Relaxed surfaces of ZnGa2GeN4 (Pmn21)

Miller indices refer to the conventional cell with roughly a = 6.4 Å, b = 5.5 Å, c = 5.2 Å. A slab's termination, or an adsorbate's site, needn't be the most stable one. Unless it was free, the lattice is the bulk crystal's, which may come from another functional.

A (110) slab (12 Ga, 6 Ge, 24 N and 6 Zn atoms), relaxed in r2SCAN:
48
Lattice="5.1858 0 0 0 8.4213 0 0 0 25.7084" pbc="T T F"
N 2.008 7.877 7.002
Zn 0.115 7.693 7.147
N 4.512 5.945 7.36
Ga 2.71 6.244 7.521
N 1.919 2.329 8.087
Ge 2.554 0.622 8.29
Ga 0.098 2.311 8.3
N 4.433 0.644 8.384
N 1.847 5.314 8.949
Ge 5.17 5.375 8.956
N 4.515 3.668 9.336
Ga 2.577 3.585 9.36
N 1.946 0.041 10.009
Ga 5.183 8.345 10.09
N 4.627 6.507 10.37
Zn 2.578 6.579 10.433
N 2.034 3.029 11.179
Zn 5.18 2.988 11.178
Ga 2.579 1.169 11.443
N 4.533 1.084 11.513
N 1.941 5.893 12.23
Ga 5.178 5.958 12.152
Ge 2.586 4.176 12.534
N 4.45 4.221 12.597
N 1.857 0.481 13.111
Ge 5.179 0.526 13.174
N 4.534 7.231 13.478
Ga 2.585 7.165 13.557
N 1.94 3.618 14.195
Ga 5.172 3.533 14.265
Zn 2.587 1.715 14.53
N 4.627 1.673 14.529
Zn 5.171 6.545 15.276
N 2.034 6.616 15.338
Ga 2.59 4.778 15.619
N 4.538 4.661 15.699
Ga 5.17 1.118 16.349
N 1.922 1.034 16.372
Ge 2.577 7.749 16.753
N 4.44 7.81 16.76
N 1.84 4.058 17.324
Ga 2.69 2.391 17.408
Ge 5.147 4.08 17.418
N 4.512 2.373 17.622
Ga 0.117 6.879 18.187
N 1.919 7.178 18.348
Zn 2.708 5.43 18.561
N 4.601 5.246 18.707

A (010) slab (8 Ga, 4 Ge, 16 N and 4 Zn atoms), relaxed in r2SCAN:
32
Lattice="5.1858 0 0 0 6.395 0 0 0 23.0757" pbc="T T F"
N 4.524 1.668 6.999
N 4.524 4.727 6.999
Ga 2.734 1.615 7.267
Ga 2.734 4.78 7.267
N 1.823 3.197 7.733
Zn 5.176 0 7.773
Ge 5.135 3.197 7.756
N 2.002 0 7.967
N 4.633 3.197 9.623
Ge 2.592 0 9.791
N 4.44 0 9.823
Zn 2.597 3.197 9.754
N 1.929 1.509 10.627
Ga 5.162 1.608 10.587
Ga 5.162 4.787 10.587
N 1.929 4.886 10.627
N 4.522 1.689 12.449
N 4.522 4.706 12.449
Ga 2.569 1.589 12.489
Ga 2.569 4.806 12.489
Zn 0.004 0 13.322
N 1.847 3.197 13.252
Ge 5.184 3.197 13.285
N 2.04 0 13.453
N 4.595 3.197 15.108
Ge 2.543 0 15.32
N 4.416 0 15.342
Zn 2.584 3.197 15.303
Ga 0.141 1.582 15.808
Ga 0.141 4.813 15.808
N 1.931 1.529 16.076
N 1.931 4.866 16.076

A (230) slab (28 Ga, 14 Ge, 56 N and 14 Zn atoms), relaxed in r2SCAN:
112
Lattice="5.1858 0 0 0 22.0942 0 0 0 26.6175" pbc="T T F"
N 4.504 3.187 6.978
N 1.996 5.149 7.019
Zn 0.106 4.931 7.13
Ga 2.711 3.45 7.185
N 1.822 2.229 8.374
Ge 5.135 2.232 8.396
N 4.519 0.531 8.518
Ge 2.551 6.055 8.496
N 4.428 6.063 8.594
N 1.915 7.769 8.632
N 4.508 11.457 8.612
N 2.008 13.421 8.61
Zn 0.115 13.209 8.716
Ga 2.728 0.641 8.772
Ga 0.093 7.711 8.836
Ga 2.706 11.718 8.825
N 4.629 3.166 10.025
Zn 5.179 21.587 10.027
Zn 2.585 3.249 10.119
Ga 5.176 5.013 10.121
N 1.941 5.156 10.073
Ga 2.573 8.758 10.12
N 4.511 8.847 10.114
N 1.844 10.538 10.052
Ge 5.166 10.593 10.07
Ge 2.554 14.326 10.092
N 4.433 14.334 10.188
N 1.925 16.049 10.197
N 4.535 19.732 10.186
N 2.008 21.676 10.199
Ga 0.103 15.985 10.403
Ga 2.739 19.933 10.396
N 1.849 18.815 11.62
Ge 5.171 18.883 11.648
N 1.93 2.209 11.746
Ga 5.159 2.277 11.666
N 4.53 5.894 11.744
Ga 2.576 5.993 11.696
N 4.623 11.444 11.673
Ga 5.182 13.3 11.724
N 1.944 13.438 11.672
Ga 2.585 17.023 11.695
N 4.524 17.125 11.682
Ge 2.593 0.484 11.782
N 4.444 0.489 11.814
Zn 5.175 7.824 11.789
N 2.03 7.868 11.801
Zn 2.572 11.501 11.753
N 4.53 3.28 13.231
N 1.853 4.995 13.2
Ga 2.582 3.208 13.301
Ge 5.173 5.025 13.266
Ga 5.175 10.557 13.317
N 4.526 14.178 13.345
Ga 2.565 14.268 13.308
Zn 0.003 16.109 13.327
Zn 2.596 19.75 13.29
N 4.636 19.702 13.253
Ga 5.158 21.591 13.309
N 1.933 21.681 13.272
Ge 2.58 8.739 13.351
N 4.446 8.77 13.417
N 1.937 10.485 13.386
N 2.043 16.157 13.364
Zn 2.582 5.941 14.828
N 4.623 5.896 14.817
Ge 0.001 13.281 14.835
N 1.851 13.276 14.804
N 4.536 0.327 14.946
Ga 2.589 0.464 14.893
N 2.031 2.321 14.944
Zn 5.165 2.264 14.864
Ga 5.169 7.772 14.921
N 1.937 7.871 14.874
N 4.523 11.555 14.871
N 1.931 18.734 14.935
Ga 5.178 18.836 14.923
Ga 2.566 11.487 14.951
Ge 2.578 16.976 14.97
N 4.442 17.044 14.997
Ga 0.146 15.926 16.222
Ga 2.696 19.874 16.215
N 4.6 14.183 16.418
N 1.942 16.127 16.431
N 4.518 19.81 16.421
N 1.84 21.525 16.429
Ge 2.574 3.172 16.548
N 1.918 4.918 16.503
Ga 5.166 5.006 16.497
N 4.534 8.609 16.545
Ga 2.583 8.751 16.496
Zn 5.178 10.516 16.498
Ge 5.146 21.533 16.526
N 4.436 3.227 16.565
N 2.036 10.599 16.592
Zn 2.586 14.272 16.59
Ga 0.113 2.047 17.792
Ga 2.686 6.054 17.782
Ga 0.135 13.124 17.845
Zn 2.708 0.556 17.901
N 4.601 0.344 18.008
N 1.915 2.308 18.006
N 4.508 5.995 17.986
N 1.835 7.702 18.024
Ge 5.144 7.71 18.122
N 1.926 13.233 18.1
Ge 2.542 11.533 18.222
N 4.415 11.536 18.243
Ga 0.118 10.314 19.432
Zn 2.699 8.834 19.487
N 4.589 8.616 19.599
N 1.911 10.577 19.64

A (120) slab (20 Ga, 10 Ge, 40 N and 10 Zn atoms), relaxed in r2SCAN:
80
Lattice="5.1858 0 0 0 13.9142 0 0 0 27.3592" pbc="T T F"
N 4.506 3.626 6.963
Ga 2.712 3.862 7.201
N 2 5.572 7.232
Zn 0.11 5.34 7.316
N 4.52 0.809 8.196
N 1.825 2.51 8.239
Ge 5.138 2.512 8.261
Ga 2.728 0.882 8.458
Ge 2.556 6.306 8.8
N 4.433 6.305 8.898
N 1.921 7.996 9.139
Ga 0.097 7.913 9.336
N 4.529 11.656 9.556
Zn 5.179 13.511 9.573
Ga 2.732 11.824 9.789
N 2.008 13.585 9.755
N 4.632 3.259 9.985
Zn 2.587 3.329 10.087
Ga 5.18 5.083 10.293
N 1.945 5.231 10.262
Ga 2.582 8.794 10.737
N 4.519 8.893 10.741
N 1.845 10.58 10.881
Ge 5.168 10.64 10.906
Ge 2.59 0.391 11.43
N 4.441 0.398 11.467
Ga 5.162 2.187 11.51
N 1.932 2.113 11.582
N 4.534 5.769 12.008
Ga 2.58 5.87 11.972
N 2.035 7.722 12.298
Zn 5.179 7.68 12.282
N 4.63 11.288 12.594
Zn 2.587 11.319 12.688
N 1.929 13.249 12.802
Ga 5.163 13.152 12.822
Ga 2.585 2.917 13.242
N 4.533 3.003 13.181
N 1.858 4.707 13.35
Ge 5.178 4.731 13.418
Ge 2.585 8.402 13.941
N 4.45 8.426 14.009
Ga 5.178 10.216 14.118
N 1.94 10.13 14.178
Ga 2.57 13.895 14.538
N 4.522 13.798 14.557
Zn 5.179 1.814 14.671
N 2.037 1.845 14.766
N 4.627 5.411 15.061
Zn 2.586 5.453 15.077
Ga 5.173 7.263 15.387
N 1.941 7.364 15.351
Ga 2.569 10.946 15.85
N 4.524 11.02 15.777
N 1.848 12.735 15.893
Ge 5.183 12.742 15.929
Ge 2.575 2.493 16.453
N 4.438 2.553 16.478
N 1.926 4.24 16.619
Ga 5.175 4.339 16.622
N 4.538 7.902 17.097
Ga 2.587 8.05 17.066
Zn 5.18 9.804 17.272
N 2.039 9.873 17.375
Ga 0.139 1.309 17.571
N 4.601 13.463 17.604
N 1.937 1.476 17.803
Zn 2.586 13.536 17.787
Ga 2.69 5.22 18.023
N 4.514 5.137 18.22
N 1.84 6.828 18.461
Ge 5.149 6.826 18.559
Ga 0.135 12.25 18.901
Ge 2.545 10.621 19.098
N 4.418 10.623 19.12
N 1.928 12.324 19.163
Zn 2.703 7.793 20.043
N 4.593 7.561 20.127
Ga 0.119 9.271 20.159
N 1.913 9.506 20.396
